Relaxed structures: Fm-3m NaBr(110) on F-43m TiCoSb(110)

3 cells of NaBr(110) on 3 of TiCoSb(110), with [1-1-2] along [1-1-2]; the film is strained by −0.9% and −0.9% in the plane and +0.7% along its normal. The learned potential PET-MAD placed the film on the substrate, for up to three pairs of terminations. DFT then relaxed up to 6 Å on each side of the interface, with the rest of the substrate held and the rest of the film rigid, and the same atoms of each slab alone.

The interface (27 Br, 33 Co, 27 Na, 33 Sb and 33 Ti atoms), relaxed in r2SCAN+rVV10:
153
Lattice="4.1292 5.8395 0 -8.2583 5.8395 0 0 0 53.76" pbc="T T F"
Sb -0.004 2.806 6.567
Sb -4.133 8.646 6.567
Sb -0.004 8.646 6.567
Co -2.069 4.296 6.914
Co 2.061 4.296 6.914
Ti -4.13 5.751 6.88
Ti -0.001 5.751 6.88
Co -2.069 10.136 6.914
Ti -4.13 11.59 6.88
Ti -2.063 2.92 8.725
Ti -6.192 8.759 8.725
Ti -2.063 8.759 8.725
Co -0.003 1.406 8.794
Sb -6.196 5.836 8.841
Sb -2.067 5.836 8.841
Sb 2.063 5.836 8.841
Co -4.132 7.245 8.794
Co -0.003 7.245 8.794
Sb -0.002 2.91 10.832
Sb -4.131 8.75 10.832
Sb -0.002 8.75 10.832
Co -2.066 4.369 10.884
Co 2.063 4.369 10.884
Ti -4.128 5.83 10.872
Ti 0.001 5.83 10.872
Co -2.066 10.209 10.884
Ti -4.128 11.67 10.872
Co 0 1.46 12.908
Ti -2.065 2.92 12.908
Ti 2.065 2.92 12.908
Sb -6.194 5.84 12.908
Sb -2.065 5.84 12.908
Sb 2.065 5.84 12.908
Co -4.129 7.299 12.908
Co 0 7.299 12.908
Ti -2.065 8.759 12.908
Ti 0 0 14.973
Sb -4.129 2.92 14.973
Sb 0 2.92 14.973
Co -6.194 4.38 14.973
Co -2.065 4.38 14.973
Co 2.065 4.38 14.973
Ti -4.129 5.84 14.973
Ti 0 5.84 14.973
Sb -4.129 8.759 14.973
Co 0 1.46 17.037
Ti -2.065 2.92 17.037
Ti 2.065 2.92 17.037
Sb -6.194 5.84 17.037
Sb -2.065 5.84 17.037
Sb 2.065 5.84 17.037
Co -4.129 7.299 17.037
Co 0 7.299 17.037
Ti -2.065 8.759 17.037
Ti 0 0 19.102
Sb -4.129 2.92 19.102
Sb 0 2.92 19.102
Co -6.194 4.38 19.102
Co -2.065 4.38 19.102
Co 2.065 4.38 19.102
Ti -4.129 5.84 19.102
Ti 0 5.84 19.102
Sb -4.129 8.759 19.102
Co 0 1.46 21.166
Ti -2.065 2.92 21.166
Ti 2.065 2.92 21.166
Sb -6.194 5.84 21.166
Sb -2.065 5.84 21.166
Sb 2.065 5.84 21.166
Co -4.129 7.299 21.166
Co 0 7.299 21.166
Ti -2.065 8.759 21.166
Sb -0.009 2.908 23.246
Co -6.195 4.38 23.226
Co -2.063 4.379 23.219
Co 2.06 4.378 23.201
Ti -4.132 5.825 23.221
Ti -0.005 5.827 23.212
Sb -4.132 8.75 23.24
Ti -4.125 11.668 23.214
Sb 0.004 8.75 23.254
Sb -2.06 5.847 25.249
Sb 2.068 5.867 25.213
Co -0.009 1.429 25.321
Ti 2.047 2.947 25.322
Sb -6.205 5.873 25.266
Co -4.119 7.245 25.289
Co -0.006 7.26 25.32
Ti -2.074 8.775 25.337
Ti -2.057 2.95 25.381
Co 2.05 4.333 27.14
Co -2.055 4.373 27.249
Ti 0.019 5.736 27.227
Ti -4.105 5.78 27.239
Co -2.097 10.23 27.238
Ti -4.157 11.608 27.27
Sb -4.145 8.657 27.423
Sb 0.005 2.797 27.515
Sb -0.051 8.69 27.482
Br 1.986 5.849 29.109
Br -2.472 5.52 29.606
Na 2.012 2.971 29.933
Na -5.386 4.991 30.206
Na -0.225 7.187 30.309
Br -3.762 9.89 30.793
Na -1.935 4.164 32.362
Br 0.724 5.095 32.447
Br -6.051 7.035 32.374
Na 3.544 5.96 32.519
Br -0.466 8.969 32.472
Na -3.325 7.999 32.666
Br -1.25 2.159 34.48
Na 1.49 3.136 34.506
Na -5.419 5.094 34.538
Br -2.632 6.017 34.544
Na 0.142 6.999 34.577
Br -4.02 9.944 34.681
Na -1.948 4.098 36.668
Br 0.805 5.071 36.668
Na 3.558 6.044 36.668
Br -6.077 7.017 36.668
Na -3.324 7.99 36.668
Br -0.571 8.964 36.668
Br -1.26 2.151 38.765
Na 1.493 3.124 38.765
Na -5.389 5.071 38.765
Br -2.636 6.044 38.765
Na 0.117 7.017 38.765
Br -4.012 9.937 38.765
Na -1.948 4.098 40.861
Br 0.805 5.071 40.861
Na 3.558 6.044 40.861
Br -6.077 7.017 40.861
Na -3.324 7.99 40.861
Br -0.571 8.964 40.861
Na 1.492 3.125 42.926
Na -5.39 5.072 42.926
Na 0.116 7.018 42.926
Br -1.258 2.15 42.976
Br -2.635 6.043 42.976
Br -4.011 9.936 42.976
Br 0.809 5.073 45.017
Br -6.072 7.019 45.017
Br -0.567 8.966 45.017
Na -1.94 4.101 45.148
Na 3.565 6.047 45.148
Na -3.316 7.994 45.148
Na 1.5 3.128 46.968
Na -5.382 5.074 46.968
Na 0.124 7.021 46.968
Br -1.252 2.15 47.2
Br -2.628 6.043 47.2
Br -4.005 9.936 47.2

The strained slab of Fm-3m NaBr(110) alone (27 Br and 27 Na atoms), relaxed in r2SCAN+rVV10:
54
Lattice="4.1292 5.8395 0 -8.2583 5.8395 0 0 0 30.24" pbc="T T F"
Br -1.266 2.164 6.69
Br -2.639 6.055 6.687
Br -4.017 9.949 6.685
Na 1.483 3.139 6.91
Na -5.392 5.085 6.909
Na 0.111 7.033 6.912
Na -1.953 4.114 8.734
Na 3.553 6.057 8.726
Na -3.329 8.004 8.726
Br 0.799 5.085 8.868
Br -6.084 7.03 8.865
Br -0.58 8.979 8.868
Br -1.266 2.163 10.914
Br -2.643 6.055 10.912
Br -4.021 9.948 10.911
Na 1.484 3.137 10.959
Na -5.4 5.084 10.96
Na 0.108 7.031 10.96
Na -1.955 4.11 13.024
Br 0.798 5.083 13.024
Na 3.55 6.056 13.024
Br -6.084 7.03 13.024
Na -3.332 8.003 13.024
Br -0.579 8.976 13.024
Br -1.267 2.163 15.12
Na 1.486 3.137 15.12
Na -5.396 5.083 15.12
Br -2.643 6.056 15.12
Na 0.109 7.03 15.12
Br -4.02 9.95 15.12
Na -1.955 4.11 17.217
Br 0.798 5.083 17.217
Na 3.55 6.056 17.217
Br -6.084 7.03 17.217
Na -3.332 8.003 17.217
Br -0.579 8.976 17.217
Br -1.266 2.163 19.331
Na 1.485 3.138 19.281
Na -5.397 5.084 19.281
Br -2.642 6.056 19.331
Na 0.108 7.031 19.281
Br -4.018 9.949 19.331
Br 0.802 5.085 21.372
Br -6.08 7.032 21.372
Br -0.574 8.978 21.372
Na -1.948 4.113 21.503
Na 3.558 6.06 21.503
Na -3.324 8.006 21.503
Na 1.492 3.14 23.323
Na -5.389 5.087 23.323
Na 0.116 7.033 23.323
Br -1.259 2.163 23.555
Br -2.636 6.056 23.555
Br -4.012 9.949 23.555
